Relaxed structures from a DFT study of Cu substituting for Ni at the Σ7 (321)[-111] symmetric tilt grain boundary in CsCl-type NiAl

They can include metastable forms and reference structures, such as a clean host or a free molecule. Learned potentials proposed many of the starting structures, and made any amorphous part.

A periodic cell (Al102CuNi101), relaxed in r2SCAN with the first 30 atoms held:
204
Lattice="8.267 -6.1864 0 6.6136 6.1864 0 0 0 26.4882" pbc="T T T"
Ni 4.889 -1.065 0.619
Ni 9.85 -1.065 0.619
Al 2.415 -1.02 0.623
Al 7.375 -1.02 0.623
Al 12.336 -1.02 0.623
Ni 6.543 5.121 0.619
Al 7.396 -4.945 1.087
Al 4.09 1.241 1.087
Al 9.05 1.241 1.087
Ni 1.607 1.285 1.193
Ni 6.567 1.285 1.193
Ni 11.527 1.285 1.193
Al 2.444 1.019 24.663
Al 7.404 1.019 24.663
Al 12.364 1.019 24.663
Ni 3.351 -1.249 24.97
Al 5.839 -1.201 24.968
Ni 8.311 -1.249 24.97
Al 10.8 -1.201 24.968
Ni 13.272 -1.249 24.97
Al 7.493 4.985 24.968
Ni 8.145 -5.233 25.117
Ni 4.839 0.953 25.117
Ni 9.799 0.953 25.117
Ni 6.596 -3.211 26.038
Al 9.125 -3.242 26.006
Al 5.818 2.944 26.006
Al 10.779 2.944 26.006
Ni 3.29 2.975 26.038
Ni 8.25 2.975 26.038
Ni 6.43 -2.781 2.067
Ni 11.391 -2.782 2.069
Al 3.994 -2.744 2.135
Al 8.955 -2.744 2.135
Al 5.648 3.443 2.137
Ni 8.085 3.405 2.067
Al 0.767 -0.502 2.796
Ni 3.263 -0.469 2.774
Al 5.727 -0.501 2.795
Ni 8.223 -0.468 2.773
Al 10.688 -0.502 2.795
Ni 13.184 -0.469 2.773
Ni 8.143 -4.513 3.525
Ni 4.838 1.674 3.525
Ni 9.797 1.674 3.524
Al 2.369 1.673 3.554
Al 7.329 1.675 3.554
Al 12.289 1.673 3.552
Al 7.341 -2.285 4.312
Al 12.302 -2.286 4.316
Al 8.994 3.9 4.315
Ni 4.875 -2.292 4.356
Ni 9.836 -2.293 4.356
Ni 6.528 3.894 4.361
Ni 1.573 -0.08 5.072
Al 4.05 -0.078 5.089
Ni 6.532 -0.077 5.068
Al 9.01 -0.078 5.086
Ni 11.491 -0.077 5.066
Al 13.97 -0.08 5.089
Ni 6.524 -4.056 5.848
Al 9.001 -4.07 5.855
Ni 3.216 2.128 5.855
Al 5.695 2.118 5.859
Ni 8.178 2.129 5.855
Al 10.654 2.118 5.854
Ni 3.244 -1.863 6.604
Ni 8.203 -1.864 6.599
Al 5.717 -1.843 6.625
Al 10.676 -1.846 6.625
Ni 4.892 4.323 6.609
Al 7.369 4.339 6.631
Al 2.37 0.36 7.345
Al 7.328 0.361 7.342
Al 12.29 0.364 7.338
Ni 8.146 -5.836 7.395
Ni 4.837 0.349 7.396
Ni 9.795 0.349 7.391
Al 7.355 -3.619 8.132
Al 4.049 2.564 8.138
Al 9.009 2.569 8.141
Ni 4.878 -3.574 8.176
Ni 9.834 -3.585 8.186
Ni 6.533 2.599 8.196
Ni 6.611 -1.422 8.898
Al 9.044 -1.39 8.944
Ni 11.574 -1.418 8.893
Al 5.742 4.797 8.947
Ni 8.267 4.766 8.903
Al 4.088 -1.384 8.959
Al 8.967 -5.459 9.633
Al 5.656 0.732 9.634
Ni 3.124 0.794 9.597
Ni 8.082 0.791 9.596
Al 10.621 0.751 9.611
Ni 13.045 0.805 9.591
Ni 8.212 -3.163 10.397
Ni 4.911 3.028 10.398
Ni 9.878 3.046 10.406
Al 5.732 -3.043 10.479
Al 10.697 -3.04 10.479
Al 7.385 3.161 10.495
Al 2.512 -1.002 11.415
Al 7.446 -1.011 11.382
Al 12.487 -1.009 11.375
Al 7.384 -4.977 11.726
Al 4.074 1.224 11.73
Al 9.027 1.243 11.716
Ni 1.609 1.272 11.722
Ni 6.567 1.262 11.724
Ni 11.522 1.256 11.714
Ni 5.065 -0.935 11.917
Ni 6.749 5.26 11.97
Cu 10.116 -0.879 12.107
Ni 6.622 -2.957 12.788
Al 9.037 -2.96 12.772
Al 4.094 -2.942 12.764
Ni 11.567 -2.932 12.804
Al 5.741 3.247 12.764
Ni 8.275 3.229 12.811
Ni 8.332 -5.125 13.874
Al 2.54 1.023 13.866
Al 7.504 1.022 13.867
Al 12.456 1.016 13.864
Ni 5.03 1.064 13.87
Ni 9.985 1.068 13.879
Al 5.832 -1.242 14.348
Ni 3.353 -1.287 14.445
Ni 8.321 -1.284 14.441
Ni 13.276 -1.285 14.448
Al 7.486 4.942 14.37
Al 10.807 -1.269 14.478
Ni 6.798 -3.408 15.319
Ni 3.497 2.76 15.337
Ni 8.449 2.774 15.333
Al 9.232 -3.445 15.398
Al 5.928 2.743 15.39
Al 10.885 2.749 15.39
Ni 1.707 0.475 16.03
Al 4.199 0.495 16.049
Ni 6.666 0.471 16.026
Ni 11.629 0.488 16.041
Al 9.157 0.498 16.056
Al 14.118 0.502 16.052
Al 2.593 -1.672 16.809
Ni 5.087 -1.674 16.782
Al 7.55 -1.673 16.809
Ni 10.036 -1.685 16.823
Al 12.514 -1.673 16.817
Ni 6.739 4.511 16.789
Al 5.886 -3.893 17.575
Ni 8.35 -3.889 17.62
Al 2.579 2.284 17.581
Ni 5.045 2.293 17.616
Al 7.538 2.287 17.575
Ni 10.004 2.294 17.615
Al 0.912 0.082 18.345
Ni 3.389 0.081 18.326
Al 5.871 0.081 18.343
Ni 8.348 0.081 18.328
Ni 13.311 0.087 18.326
Al 10.833 0.083 18.351
Al 4.224 -2.113 19.113
Ni 6.698 -2.124 19.113
Al 9.18 -2.114 19.127
Ni 11.659 -2.126 19.117
Al 5.877 4.074 19.114
Ni 8.354 4.061 19.109
Al 7.507 -4.335 19.891
Ni 9.978 -4.321 19.867
Al 4.201 1.849 19.889
Ni 6.672 1.867 19.859
Al 9.161 1.851 19.889
Ni 11.632 1.871 19.863
Al 2.591 -0.356 20.598
Al 7.551 -0.354 20.6
Al 12.512 -0.353 20.599
Ni 5.085 -0.344 20.649
Ni 6.739 5.844 20.65
Ni 10.046 -0.341 20.656
Al 5.87 -2.561 21.399
Ni 8.351 -2.6 21.446
Al 10.83 -2.562 21.401
Ni 5.043 3.588 21.439
Al 7.523 3.625 21.396
Ni 10.004 3.587 21.441
Ni 6.614 -4.761 22.165
Al 9.134 -4.794 22.223
Ni 3.307 1.424 22.165
Al 5.828 1.394 22.218
Ni 8.268 1.426 22.163
Al 10.788 1.395 22.221
Ni 1.838 -0.784 22.846
Ni 6.798 -0.782 22.847
Ni 11.759 -0.781 22.847
Al 4.26 -0.729 22.88
Al 9.22 -0.728 22.882
Al 5.913 5.456 22.879
Al 7.48 -3.128 23.734
Ni 4.996 -3.029 23.662
Ni 9.956 -3.03 23.662
Al 4.174 3.058 23.732
Al 9.134 3.058 23.732
Ni 6.65 3.157 23.66

A periodic cell (Al102CuNi101), relaxed in r2SCAN with the first 30 atoms held:
204
Lattice="8.267 -6.1864 0 6.6136 6.1864 0 0 0 26.4882" pbc="T T T"
Ni 4.889 -1.065 0.619
Ni 9.85 -1.065 0.619
Al 2.415 -1.02 0.623
Al 7.375 -1.02 0.623
Al 12.336 -1.02 0.623
Ni 6.543 5.121 0.619
Al 7.396 -4.945 1.087
Al 4.09 1.241 1.087
Al 9.05 1.241 1.087
Ni 1.607 1.285 1.193
Ni 6.567 1.285 1.193
Ni 11.527 1.285 1.193
Al 2.444 1.019 24.663
Al 7.404 1.019 24.663
Al 12.364 1.019 24.663
Ni 3.351 -1.249 24.97
Al 5.839 -1.201 24.968
Ni 8.311 -1.249 24.97
Al 10.8 -1.201 24.968
Ni 13.272 -1.249 24.97
Al 7.493 4.985 24.968
Ni 8.145 -5.233 25.117
Ni 4.839 0.953 25.117
Ni 9.799 0.953 25.117
Ni 6.596 -3.211 26.038
Al 9.125 -3.242 26.006
Al 5.818 2.944 26.006
Al 10.779 2.944 26.006
Ni 3.29 2.975 26.038
Ni 8.25 2.975 26.038
Ni 6.432 -2.782 2.071
Ni 11.392 -2.782 2.071
Al 3.996 -2.745 2.137
Al 8.957 -2.745 2.139
Al 5.649 3.441 2.136
Ni 8.085 3.404 2.068
Al 0.767 -0.503 2.795
Ni 3.263 -0.47 2.775
Al 5.727 -0.503 2.797
Ni 8.223 -0.471 2.775
Al 10.688 -0.504 2.798
Ni 13.184 -0.472 2.776
Ni 8.143 -4.514 3.527
Ni 4.838 1.673 3.529
Ni 9.798 1.672 3.527
Al 2.37 1.672 3.556
Al 7.329 1.671 3.555
Al 12.29 1.671 3.557
Al 7.344 -2.289 4.321
Al 12.305 -2.289 4.32
Al 8.997 3.897 4.316
Ni 4.877 -2.295 4.361
Ni 9.839 -2.296 4.365
Ni 6.535 3.889 4.356
Ni 1.573 -0.085 5.069
Al 4.051 -0.081 5.09
Ni 6.533 -0.082 5.074
Al 9.01 -0.083 5.088
Ni 11.495 -0.086 5.075
Al 13.971 -0.083 5.091
Ni 6.524 -4.063 5.862
Al 9 -4.075 5.855
Ni 3.22 2.129 5.86
Al 5.695 2.116 5.861
Ni 8.177 2.126 5.855
Al 10.655 2.113 5.857
Ni 3.245 -1.87 6.605
Ni 8.21 -1.867 6.614
Al 5.718 -1.849 6.631
Al 10.681 -1.846 6.644
Ni 4.896 4.323 6.609
Al 7.369 4.335 6.632
Al 2.368 0.352 7.341
Al 7.329 0.358 7.348
Ni 8.141 -5.844 7.398
Ni 4.836 0.347 7.397
Ni 9.79 0.348 7.388
Al 12.286 0.353 7.351
Al 4.049 2.567 8.145
Al 9.006 2.562 8.146
Ni 4.877 -3.584 8.183
Al 7.357 -3.625 8.151
Ni 9.831 -3.594 8.168
Ni 6.528 2.606 8.193
Ni 6.609 -1.426 8.9
Ni 8.262 4.761 8.905
Al 4.09 -1.396 8.961
Al 9.058 -1.392 8.972
Ni 11.566 -1.415 8.953
Al 5.741 4.796 8.968
Al 8.966 -5.454 9.63
Al 5.66 0.729 9.63
Ni 3.124 0.772 9.589
Ni 8.082 0.777 9.604
Al 10.615 0.754 9.612
Ni 13.04 0.787 9.6
Ni 8.237 -3.139 10.422
Al 10.715 -3.112 10.441
Ni 4.925 3.025 10.411
Ni 9.878 3.035 10.414
Al 5.74 -3.059 10.485
Al 7.395 3.14 10.493
Al 2.508 -1.014 11.409
Al 7.441 -1.012 11.392
Al 12.46 -1.019 11.436
Ni 10.016 -0.99 11.562
Al 7.384 -4.973 11.722
Al 4.078 1.202 11.722
Al 9.035 1.2 11.727
Ni 11.51 1.235 11.719
Ni 1.599 1.26 11.725
Ni 6.564 1.253 11.726
Ni 5.066 -0.952 11.893
Ni 6.739 5.25 11.933
Ni 6.639 -2.959 12.796
Ni 11.566 -2.962 12.757
Al 4.101 -2.943 12.759
Al 9.068 -2.901 12.753
Al 5.746 3.242 12.762
Ni 8.282 3.213 12.806
Al 2.521 0.98 13.847
Ni 8.328 -5.107 13.864
Al 7.494 1.023 13.871
Al 12.459 1.047 13.862
Ni 5.021 1.059 13.869
Ni 9.972 1.111 13.868
Al 10.753 -1.173 14.239
Al 5.822 -1.241 14.339
Al 7.466 4.942 14.35
Ni 3.345 -1.287 14.447
Ni 13.249 -1.272 14.422
Ni 8.298 -1.279 14.482
Cu 3.499 2.835 15.223
Ni 6.77 -3.401 15.33
Ni 8.45 2.79 15.328
Al 9.194 -3.435 15.379
Al 5.959 2.748 15.382
Al 10.878 2.757 15.392
Ni 1.68 0.468 16.021
Al 4.186 0.492 16.045
Ni 6.644 0.474 16.026
Al 9.143 0.51 16.045
Ni 11.604 0.472 16.003
Al 14.099 0.509 16.04
Al 2.578 -1.666 16.812
Ni 5.075 -1.672 16.787
Al 7.539 -1.666 16.817
Ni 10.033 -1.665 16.764
Al 12.508 -1.646 16.817
Ni 6.72 4.522 16.78
Al 5.873 -3.896 17.571
Ni 8.341 -3.885 17.61
Al 2.562 2.297 17.567
Ni 5.035 2.309 17.598
Al 7.529 2.297 17.575
Ni 9.994 2.302 17.613
Al 0.903 0.087 18.341
Ni 3.378 0.099 18.312
Al 5.861 0.093 18.343
Ni 8.339 0.093 18.322
Al 10.824 0.087 18.332
Ni 13.31 0.098 18.328
Al 4.217 -2.104 19.11
Ni 6.693 -2.118 19.109
Al 9.178 -2.105 19.104
Ni 11.652 -2.121 19.099
Al 5.872 4.077 19.111
Ni 8.35 4.07 19.114
Al 7.503 -4.328 19.887
Ni 9.971 -4.312 19.861
Al 4.199 1.858 19.879
Ni 6.674 1.869 19.866
Al 9.158 1.856 19.886
Ni 11.627 1.872 19.854
Al 7.548 -0.351 20.596
Al 12.507 -0.352 20.594
Al 2.588 -0.346 20.593
Ni 5.08 -0.338 20.648
Ni 10.043 -0.342 20.642
Ni 6.734 5.847 20.65
Al 5.866 -2.558 21.395
Ni 8.35 -2.594 21.438
Al 10.829 -2.557 21.392
Ni 5.042 3.591 21.439
Al 7.521 3.63 21.397
Ni 10.002 3.594 21.438
Ni 6.611 -4.758 22.159
Al 9.132 -4.789 22.217
Ni 3.306 1.43 22.158
Al 5.825 1.396 22.218
Ni 8.264 1.429 22.159
Al 10.786 1.397 22.213
Ni 1.836 -0.778 22.844
Ni 6.797 -0.781 22.845
Ni 11.756 -0.779 22.845
Al 4.258 -0.725 22.879
Al 9.219 -0.725 22.878
Al 5.911 5.461 22.88
Al 7.48 -3.128 23.73
Ni 4.995 -3.028 23.658
Ni 9.956 -3.027 23.658
Al 4.173 3.06 23.731
Al 9.133 3.059 23.73
Ni 6.647 3.159 23.66

A periodic cell (Al102CuNi101), relaxed in r2SCAN with the first 30 atoms held:
204
Lattice="8.267 -6.1864 0 6.6136 6.1864 0 0 0 26.4882" pbc="T T T"
Ni 4.889 -1.065 0.619
Ni 9.85 -1.065 0.619
Al 2.415 -1.02 0.623
Al 7.375 -1.02 0.623
Al 12.336 -1.02 0.623
Ni 6.543 5.121 0.619
Al 7.396 -4.945 1.087
Al 4.09 1.241 1.087
Al 9.05 1.241 1.087
Ni 1.607 1.285 1.193
Ni 6.567 1.285 1.193
Ni 11.527 1.285 1.193
Al 2.444 1.019 24.663
Al 7.404 1.019 24.663
Al 12.364 1.019 24.663
Ni 3.351 -1.249 24.97
Al 5.839 -1.201 24.968
Ni 8.311 -1.249 24.97
Al 10.8 -1.201 24.968
Ni 13.272 -1.249 24.97
Al 7.493 4.985 24.968
Ni 8.145 -5.233 25.117
Ni 4.839 0.953 25.117
Ni 9.799 0.953 25.117
Ni 6.596 -3.211 26.038
Al 9.125 -3.242 26.006
Al 5.818 2.944 26.006
Al 10.779 2.944 26.006
Ni 3.29 2.975 26.038
Ni 8.25 2.975 26.038
Ni 6.43 -2.781 2.068
Ni 11.392 -2.781 2.07
Al 3.994 -2.744 2.137
Al 8.955 -2.744 2.135
Al 5.649 3.442 2.138
Ni 8.086 3.405 2.07
Al 0.767 -0.502 2.797
Ni 3.263 -0.469 2.776
Al 5.727 -0.501 2.796
Ni 8.223 -0.468 2.774
Al 10.687 -0.501 2.795
Ni 13.183 -0.469 2.774
Ni 8.143 -4.512 3.525
Ni 4.836 1.674 3.527
Ni 9.797 1.675 3.527
Al 2.369 1.673 3.555
Al 7.329 1.674 3.557
Al 12.288 1.674 3.553
Al 7.342 -2.285 4.313
Al 12.303 -2.286 4.317
Al 8.995 3.9 4.319
Ni 4.877 -2.293 4.36
Ni 9.837 -2.292 4.356
Ni 6.529 3.894 4.362
Ni 1.572 -0.08 5.072
Al 4.05 -0.079 5.091
Ni 6.532 -0.08 5.071
Al 9.01 -0.077 5.089
Ni 11.492 -0.077 5.068
Al 13.969 -0.078 5.088
Ni 6.523 -4.055 5.852
Al 9 -4.07 5.853
Ni 3.216 2.129 5.857
Al 5.693 2.116 5.857
Ni 8.176 2.131 5.861
Al 10.653 2.118 5.858
Ni 3.246 -1.863 6.611
Ni 8.204 -1.863 6.599
Al 5.716 -1.844 6.633
Al 10.677 -1.844 6.626
Ni 4.899 4.323 6.609
Al 7.372 4.343 6.634
Al 2.368 0.359 7.346
Al 7.328 0.359 7.344
Al 12.288 0.362 7.34
Ni 8.142 -5.835 7.393
Ni 4.833 0.349 7.398
Ni 9.796 0.349 7.398
Al 7.354 -3.614 8.135
Al 4.052 2.568 8.145
Al 9.01 2.568 8.146
Ni 4.874 -3.577 8.185
Ni 9.834 -3.581 8.174
Ni 6.532 2.604 8.181
Ni 6.608 -1.418 8.913
Ni 11.572 -1.42 8.897
Ni 8.263 4.77 8.915
Al 4.088 -1.383 8.971
Al 9.044 -1.389 8.953
Al 5.746 4.799 8.962
Al 8.964 -5.447 9.625
Al 5.659 0.743 9.627
Al 10.619 0.737 9.628
Ni 3.118 0.8 9.596
Ni 8.081 0.788 9.596
Ni 13.043 0.805 9.584
Ni 8.219 -3.159 10.4
Ni 4.92 3.041 10.421
Ni 9.88 3.034 10.412
Al 5.738 -3.05 10.481
Al 10.686 -3.046 10.468
Al 7.396 3.126 10.478
Al 12.428 -0.985 11.344
Al 2.506 -1.012 11.41
Al 7.479 -1.017 11.415
Al 7.38 -4.98 11.72
Al 4.078 1.198 11.72
Ni 6.564 1.248 11.725
Al 9.04 1.201 11.722
Ni 1.6 1.257 11.723
Ni 11.523 1.262 11.726
Ni 5.078 -0.953 11.873
Ni 6.718 5.231 11.854
Ni 10.058 -0.941 11.99
Ni 6.598 -2.976 12.796
Al 4.09 -2.935 12.764
Al 9.01 -2.946 12.758
Cu 11.58 -2.924 12.84
Al 5.788 3.244 12.765
Ni 8.285 3.218 12.792
Ni 8.331 -5.124 13.863
Al 2.533 0.987 13.867
Al 7.501 1.023 13.866
Al 12.457 1.01 13.866
Ni 5.026 1.059 13.864
Ni 9.983 1.077 13.872
Al 5.821 -1.244 14.339
Al 7.473 4.94 14.337
Ni 8.3 -1.287 14.436
Al 10.766 -1.213 14.416
Ni 3.342 -1.294 14.458
Ni 13.269 -1.29 14.465
Ni 6.791 -3.41 15.32
Ni 3.477 2.772 15.328
Ni 8.442 2.779 15.322
Al 9.227 -3.444 15.385
Al 5.916 2.741 15.391
Al 10.881 2.747 15.388
Ni 1.699 0.472 16.026
Al 4.192 0.501 16.046
Ni 6.659 0.469 16.02
Ni 11.623 0.485 16.037
Al 14.115 0.504 16.048
Al 9.149 0.505 16.052
Al 2.585 -1.673 16.811
Ni 5.077 -1.672 16.779
Al 7.545 -1.672 16.804
Ni 10.035 -1.678 16.798
Al 12.506 -1.672 16.811
Ni 6.733 4.512 16.781
Al 5.879 -3.891 17.573
Ni 8.344 -3.888 17.612
Al 2.569 2.287 17.575
Ni 5.034 2.295 17.616
Al 7.53 2.289 17.57
Ni 9.997 2.297 17.615
Al 0.904 0.083 18.342
Ni 3.383 0.085 18.322
Al 5.865 0.083 18.339
Ni 8.34 0.084 18.323
Al 10.824 0.084 18.346
Ni 13.302 0.087 18.321
Al 4.218 -2.111 19.111
Ni 6.694 -2.122 19.108
Al 9.176 -2.112 19.116
Ni 11.654 -2.124 19.11
Al 5.872 4.076 19.11
Ni 8.347 4.063 19.107
Al 7.503 -4.334 19.886
Ni 9.973 -4.318 19.862
Al 4.195 1.851 19.888
Ni 6.666 1.87 19.858
Al 9.155 1.852 19.886
Ni 11.627 1.872 19.86
Al 2.586 -0.353 20.596
Al 7.547 -0.353 20.597
Al 12.507 -0.352 20.596
Ni 5.08 -0.343 20.647
Ni 6.733 5.844 20.648
Ni 10.041 -0.342 20.651
Al 5.867 -2.56 21.396
Ni 8.348 -2.598 21.442
Al 10.827 -2.561 21.397
Ni 5.041 3.589 21.438
Al 7.52 3.626 21.395
Ni 10.001 3.589 21.439
Ni 6.612 -4.76 22.161
Al 9.132 -4.793 22.218
Ni 3.305 1.426 22.162
Al 5.825 1.394 22.217
Ni 8.265 1.426 22.161
Al 10.786 1.395 22.218
Ni 1.837 -0.783 22.845
Ni 6.797 -0.782 22.846
Ni 11.757 -0.781 22.846
Al 4.258 -0.729 22.879
Al 9.218 -0.728 22.88
Al 5.911 5.458 22.879
Al 7.48 -3.128 23.732
Ni 4.995 -3.029 23.66
Ni 9.955 -3.03 23.661
Al 4.173 3.059 23.731
Al 9.133 3.058 23.731
Ni 6.649 3.157 23.66

A periodic cell (Al102CuNi101), relaxed in r2SCAN with the first 30 atoms held:
204
Lattice="8.267 -6.1864 0 6.6136 6.1864 0 0 0 26.4882" pbc="T T T"
Ni 4.889 -1.065 0.619
Ni 9.85 -1.065 0.619
Al 2.415 -1.02 0.623
Al 7.375 -1.02 0.623
Al 12.336 -1.02 0.623
Ni 6.543 5.121 0.619
Al 7.396 -4.945 1.087
Al 4.09 1.241 1.087
Al 9.05 1.241 1.087
Ni 1.607 1.285 1.193
Ni 6.567 1.285 1.193
Ni 11.527 1.285 1.193
Al 2.444 1.019 24.663
Al 7.404 1.019 24.663
Al 12.364 1.019 24.663
Ni 3.351 -1.249 24.97
Al 5.839 -1.201 24.968
Ni 8.311 -1.249 24.97
Al 10.8 -1.201 24.968
Ni 13.272 -1.249 24.97
Al 7.493 4.985 24.968
Ni 8.145 -5.233 25.117
Ni 4.839 0.953 25.117
Ni 9.799 0.953 25.117
Ni 6.596 -3.211 26.038
Al 9.125 -3.242 26.006
Al 5.818 2.944 26.006
Al 10.779 2.944 26.006
Ni 3.29 2.975 26.038
Ni 8.25 2.975 26.038
Ni 6.432 -2.782 2.066
Ni 11.393 -2.781 2.069
Al 3.995 -2.745 2.136
Al 8.956 -2.744 2.135
Al 5.65 3.442 2.139
Ni 8.086 3.405 2.071
Al 0.768 -0.503 2.796
Ni 3.264 -0.472 2.777
Al 5.728 -0.502 2.795
Ni 8.224 -0.468 2.774
Al 10.688 -0.501 2.796
Ni 13.184 -0.469 2.772
Ni 8.146 -4.513 3.522
Ni 4.836 1.673 3.526
Ni 9.799 1.675 3.529
Al 2.37 1.672 3.555
Al 7.33 1.673 3.557
Al 12.29 1.672 3.553
Al 7.344 -2.287 4.314
Al 12.304 -2.286 4.318
Al 8.999 3.899 4.32
Ni 4.884 -2.296 4.353
Ni 9.836 -2.291 4.356
Ni 6.533 3.892 4.364
Ni 1.574 -0.084 5.071
Al 4.052 -0.082 5.091
Ni 6.534 -0.084 5.069
Al 9.011 -0.078 5.09
Ni 11.492 -0.077 5.072
Al 13.969 -0.08 5.082
Al 9.002 -4.069 5.849
Ni 6.523 -4.057 5.851
Ni 3.22 2.127 5.857
Al 5.694 2.112 5.853
Ni 8.181 2.131 5.859
Al 10.657 2.121 5.862
Ni 3.239 -1.859 6.611
Ni 8.205 -1.868 6.605
Al 5.715 -1.85 6.631
Al 10.68 -1.845 6.622
Ni 4.905 4.323 6.608
Al 7.376 4.343 6.644
Al 2.365 0.355 7.341
Al 7.332 0.354 7.34
Al 12.292 0.364 7.347
Ni 8.136 -5.83 7.37
Ni 4.837 0.344 7.403
Ni 9.802 0.35 7.395
Al 7.353 -3.62 8.145
Al 4.055 2.564 8.147
Al 9.012 2.57 8.143
Ni 4.878 -3.579 8.197
Ni 9.841 -3.577 8.172
Ni 6.526 2.589 8.163
Ni 6.613 -1.422 8.9
Ni 11.57 -1.427 8.883
Al 4.089 -1.388 8.964
Al 9.051 -1.392 8.957
Al 5.756 4.797 8.954
Ni 8.261 4.777 8.966
Al 8.961 -5.41 9.588
Al 5.671 0.734 9.64
Al 10.626 0.727 9.632
Ni 3.119 0.79 9.576
Ni 8.093 0.773 9.59
Ni 13.051 0.773 9.61
Ni 8.222 -3.138 10.419
Ni 9.89 3.021 10.406
Ni 4.937 3.064 10.419
Al 7.417 3.058 10.432
Al 5.741 -3.031 10.501
Al 10.697 -3.048 10.479
Al 7.457 -0.999 11.423
Al 12.381 -1.001 11.363
Ni 6.71 5.215 11.389
Al 2.549 -1.022 11.45
Al 7.389 -4.984 11.733
Ni 1.589 1.23 11.702
Al 4.063 1.225 11.683
Al 9.043 1.209 11.724
Ni 11.533 1.26 11.729
Ni 6.55 1.286 11.757
Ni 10.018 -0.944 11.929
Ni 5.086 -0.914 12.03
Al 5.776 3.373 12.717
Al 4.085 -2.952 12.769
Ni 6.63 -2.975 12.809
Al 9.066 -2.955 12.762
Ni 11.612 -2.956 12.784
Ni 8.245 3.23 12.771
Cu 5.042 1.037 13.846
Ni 8.324 -5.107 13.878
Al 2.514 1.041 13.853
Al 7.547 1.009 13.864
Ni 10.008 1.045 13.87
Al 12.465 1.017 13.878
Al 7.476 4.963 14.32
Ni 3.341 -1.277 14.414
Al 5.842 -1.303 14.4
Ni 8.32 -1.292 14.444
Al 10.797 -1.258 14.352
Ni 13.277 -1.281 14.504
Ni 6.797 -3.42 15.348
Ni 3.505 2.762 15.322
Ni 8.453 2.783 15.304
Al 9.234 -3.433 15.394
Al 10.884 2.734 15.392
Al 5.948 2.776 15.382
Ni 1.705 0.475 16.013
Ni 6.649 0.482 16.003
Al 9.155 0.505 16.05
Ni 11.622 0.463 16.036
Al 4.182 0.492 16.07
Al 14.118 0.501 16.058
Al 2.588 -1.673 16.799
Ni 5.077 -1.678 16.789
Al 7.548 -1.664 16.811
Ni 10.036 -1.667 16.792
Al 12.506 -1.68 16.824
Ni 6.743 4.523 16.792
Al 5.882 -3.899 17.58
Ni 8.35 -3.886 17.614
Al 2.578 2.289 17.571
Ni 5.046 2.292 17.599
Al 7.54 2.291 17.564
Ni 10.003 2.298 17.614
Al 0.913 0.086 18.341
Ni 3.387 0.077 18.334
Al 5.874 0.082 18.338
Ni 8.353 0.086 18.326
Al 10.831 0.084 18.349
Ni 13.307 0.083 18.328
Al 4.223 -2.114 19.116
Ni 6.701 -2.123 19.113
Al 9.183 -2.111 19.115
Ni 11.658 -2.126 19.113
Al 5.877 4.072 19.111
Ni 8.352 4.064 19.107
Al 7.509 -4.335 19.888
Ni 9.98 -4.317 19.857
Al 4.203 1.851 19.883
Ni 6.673 1.868 19.852
Al 9.161 1.853 19.887
Ni 11.634 1.868 19.866
Al 2.59 -0.354 20.599
Al 7.551 -0.351 20.597
Al 12.511 -0.355 20.599
Ni 5.086 -0.343 20.649
Ni 6.737 5.843 20.648
Ni 10.044 -0.342 20.651
Al 5.87 -2.561 21.398
Ni 8.351 -2.597 21.441
Al 10.83 -2.562 21.397
Ni 5.044 3.588 21.44
Al 7.523 3.625 21.394
Ni 10.005 3.587 21.442
Ni 6.615 -4.761 22.163
Al 9.136 -4.793 22.217
Ni 3.308 1.426 22.16
Al 5.829 1.395 22.215
Ni 8.269 1.427 22.162
Al 10.788 1.393 22.221
Ni 1.838 -0.783 22.846
Ni 6.798 -0.781 22.845
Ni 11.758 -0.783 22.846
Al 4.26 -0.727 22.88
Al 9.22 -0.728 22.88
Al 5.914 5.457 22.879
Al 7.481 -3.129 23.732
Ni 4.996 -3.029 23.66
Ni 9.957 -3.03 23.66
Al 4.175 3.057 23.731
Al 9.134 3.058 23.732
Ni 6.65 3.157 23.659
